Relaxed structures: Pm-3m CoGa(110) on Pnma NiSi(001)

3 cells of CoGa(110) on 2 of NiSi(001), with [1-11] along [100]; the film is strained by +4.0% and −4.2% in the plane and +0.4% along its normal. The learned potential PET-MAD placed the film on the substrate, for up to three pairs of terminations. DFT then relaxed up to 6 Å on each side of the interface, with the rest of the substrate held and the rest of the film rigid, and the same atoms of each slab alone.

The interface (18 Co, 18 Ga, 20 Ni and 20 Si atoms), relaxed in r2SCAN+rVV10:
76
Lattice="0 5.109 0 -6.657 0 0 0 0 38.4" pbc="T T F"
Si -4.159 0.936 6.935
Si -0.831 0.936 6.935
Ni -5.825 2.421 7.351
Ni -2.497 2.421 7.351
Ni -5.824 5.022 8.014
Ni -2.496 5.022 8.014
Si -4.161 3.463 8.489
Si -0.832 3.463 8.489
Si -5.825 1.612 9.506
Si -2.496 1.612 9.506
Ni -4.161 0.024 10.061
Ni -0.833 0.024 10.061
Ni -4.161 2.599 10.722
Ni -0.832 2.599 10.722
Si -5.824 4.193 11.319
Si -2.496 4.193 11.319
Si -4.161 0.914 12.233
Si -0.832 0.914 12.233
Ni -5.825 2.513 12.822
Ni -2.496 2.513 12.822
Ni -5.825 5.068 13.504
Ni -2.496 5.068 13.504
Si -4.161 3.469 14.093
Si -0.832 3.469 14.093
Si -5.828 1.63 15.021
Si -2.48 1.625 15.02
Ni -4.153 0.039 15.621
Ni -0.833 0.019 15.658
Ni -4.147 2.607 16.252
Ni -0.827 2.563 16.266
Si -5.819 4.136 16.884
Si -2.499 4.171 16.939
Si -4.134 1.04 17.8
Si -0.831 0.802 17.897
Ni -6.072 2.485 18.459
Ni -2.24 2.509 18.459
Ni -5.518 4.941 19.029
Ni -2.759 5.007 19.114
Si -4.168 3.041 19.487
Si -0.811 4.008 19.582
Ga -5.897 0.879 21.239
Co -5.878 3.392 21.167
Co -3.688 1.75 21.332
Ga -1.461 2.384 21.349
Ga -3.63 4.384 21.431
Co -1.402 5.049 21.496
Ga -4.772 2.54 23.316
Ga -2.564 0.84 23.404
Co -0.309 1.641 23.381
Co -2.547 3.365 23.402
Ga -0.307 4.171 23.356
Co -4.789 5.093 23.386
Ga -5.877 0.813 25.384
Co -3.664 1.675 25.385
Ga -1.435 2.513 25.38
Co -5.873 3.363 25.367
Ga -3.659 4.223 25.376
Co -1.434 5.065 25.385
Ga -2.548 0.814 27.4
Co -0.328 1.665 27.375
Ga -4.767 2.517 27.4
Co -2.547 3.368 27.375
Ga -0.329 4.22 27.4
Co -4.766 5.071 27.375
Ga -5.877 0.813 29.388
Co -3.658 1.663 29.368
Ga -1.439 2.516 29.388
Co -5.877 3.366 29.368
Ga -3.658 4.219 29.388
Co -1.439 5.069 29.368
Co -0.325 1.667 31.281
Co -2.544 3.37 31.281
Co -4.763 5.073 31.281
Ga -2.544 0.817 31.577
Ga -4.763 2.52 31.577
Ga -0.325 4.223 31.577

The strained slab of Pm-3m CoGa(110) alone (18 Co and 18 Ga atoms), relaxed in r2SCAN+rVV10:
36
Lattice="0 5.109 0 -6.657 0 0 0 0 24" pbc="T T F"
Ga -5.861 0.802 6.811
Ga -1.423 2.503 6.81
Ga -3.642 4.206 6.813
Co -3.641 1.651 7.108
Co -5.862 3.355 7.109
Co -1.422 5.054 7.108
Ga -2.533 0.798 9.001
Co -0.314 1.647 9.024
Ga -4.753 2.502 9.002
Co -2.533 3.35 9.023
Ga -0.315 4.204 9.003
Co -4.752 5.054 9.023
Ga -5.861 0.798 10.989
Co -3.641 1.649 11.017
Ga -1.423 2.502 10.989
Co -5.86 3.353 11.018
Ga -3.641 4.206 10.989
Co -1.422 5.055 11.018
Ga -2.532 0.799 13.013
Co -0.312 1.649 12.988
Ga -4.751 2.502 13.013
Co -2.531 3.352 12.988
Ga -0.313 4.205 13.013
Co -4.75 5.055 12.988
Ga -5.861 0.797 15.001
Co -3.642 1.648 14.981
Ga -1.423 2.5 15.001
Co -5.861 3.351 14.981
Ga -3.642 4.203 15.001
Co -1.423 5.054 14.981
Co -0.309 1.652 16.894
Co -2.528 3.355 16.894
Co -4.747 5.058 16.894
Ga -2.528 0.802 17.19
Ga -4.747 2.505 17.19
Ga -0.309 4.208 17.19
